Relaxed structures: Mo4MnB2Si

One point defect at a time was put into Mo4MnB2Si: B-on-Si antisite; Mn vacancy; B interstitial. The perfect cell has 32 atoms. Its lattice was held, and the atoms relaxed.

A neutral B-on-Si antisite in Mo4MnB2Si (Fmmm), 32-atom cell, spin-polarized, not the ground state, relaxed in PBEsol:
{"group": "C222", "cell": {"a": 8.3, "b": 11.013, "c": 8.3}, "sites": [["B", "2b", 0, 0.5, 0], ["B", "4k", 0.25, 0.25, 0.6301], ["B", "4k", 0.25, 0.25, 0.8731], ["B", "8l", 0.1284, 0.2491, 0.2473], ["Mn", "4g", 0, 0.246, 0], ["Mn", "4h", 0, 0.2524, 0.5], ["Mo", "8l", 0.0797, 0.3903, 0.7587], ["Mo", "8l", 0.0809, 0.1142, 0.7501], ["Mo", "8l", 0.2406, 0.3905, 0.079], ["Mo", "8l", 0.2493, 0.3859, 0.4181], ["Si", "2a", 0, 0, 0], ["Si", "2c", 0, 0.5, 0.5], ["Si", "2d", 0, 0, 0.5]]}

A neutral Mn vacancy in Mo4MnB2Si (Fmmm), 32-atom cell, spin-polarized, not the ground state, relaxed in PBEsol:
{"group": "C2/m", "cell": {"a": 8.3, "b": 11.013, "c": 8.3, "beta": 90.0}, "sites": [["B", "4i", 0.1274, 0, 0.2501], ["B", "4i", 0.129, 0.5, 0.7495], ["B", "4i", 0.2496, 0.5, 0.3704], ["B", "4i", 0.2499, 0.5, 0.127], ["Mn", "2b", 0, 0.5, 0], ["Mn", "2c", 0, 0, 0.5], ["Mn", "2d", 0, 0.5, 0.5], ["Mo", "8j", 0.0813, 0.1358, 0.7518], ["Mo", "8j", 0.0817, 0.3634, 0.2498], ["Mo", "8j", 0.2489, 0.1355, 0.0819], ["Mo", "8j", 0.2495, 0.3635, 0.5807], ["Si", "4g", 0, 0.2492, 0], ["Si", "4h", 0, 0.2478, 0.5]]}

A neutral B interstitial in Mo4MnB2Si (Fmmm), 32-atom cell, spin-polarized, not the ground state, relaxed in PBEsol:
33
Lattice="-2.9345 2.9345 5.5066 2.9345 -2.9345 5.5066 5.8688 5.8688 0" pbc="T T T"
Mn 2.926 2.934 0.057
Mo 1.91 0.997 1.545
Mo 3.915 4.917 1.475
Si -0.015 0.023 2.753
Si 2.942 2.925 2.774
Mo 4.912 3.919 3.933
Mo 3.861 6.835 3.947
Mo 1.969 -0.958 3.984
Mo 3.96 0.984 4.01
Mo 0.979 1.971 4.017
Mo 1.826 4.672 4.253
Mn 0.052 0.076 5.408
B 5.186 2.241 5.438
B 6.632 3.658 5.435
B 3.56 5.237 5.436
B 3.662 -0.701 5.52
B 2.254 0.74 5.508
B -0.731 2.215 5.523
Mn 2.984 2.887 5.526
B 2.205 6.569 5.533
B 0.591 3.567 5.634
Mo 4.867 4.139 6.75
Mo 1.956 -0.956 6.978
Mo 3.983 1.029 7.029
Mo 1.022 1.935 7.032
Mo 3.92 6.875 6.99
Mo 1.963 4.875 7.077
Si 0.005 0.037 8.243
B 5.181 2.876 8.22
Si 2.989 2.922 8.253
Mo 1.942 0.987 9.539
Mo 3.965 4.835 9.474
Mn 0.003 0.011 10.995
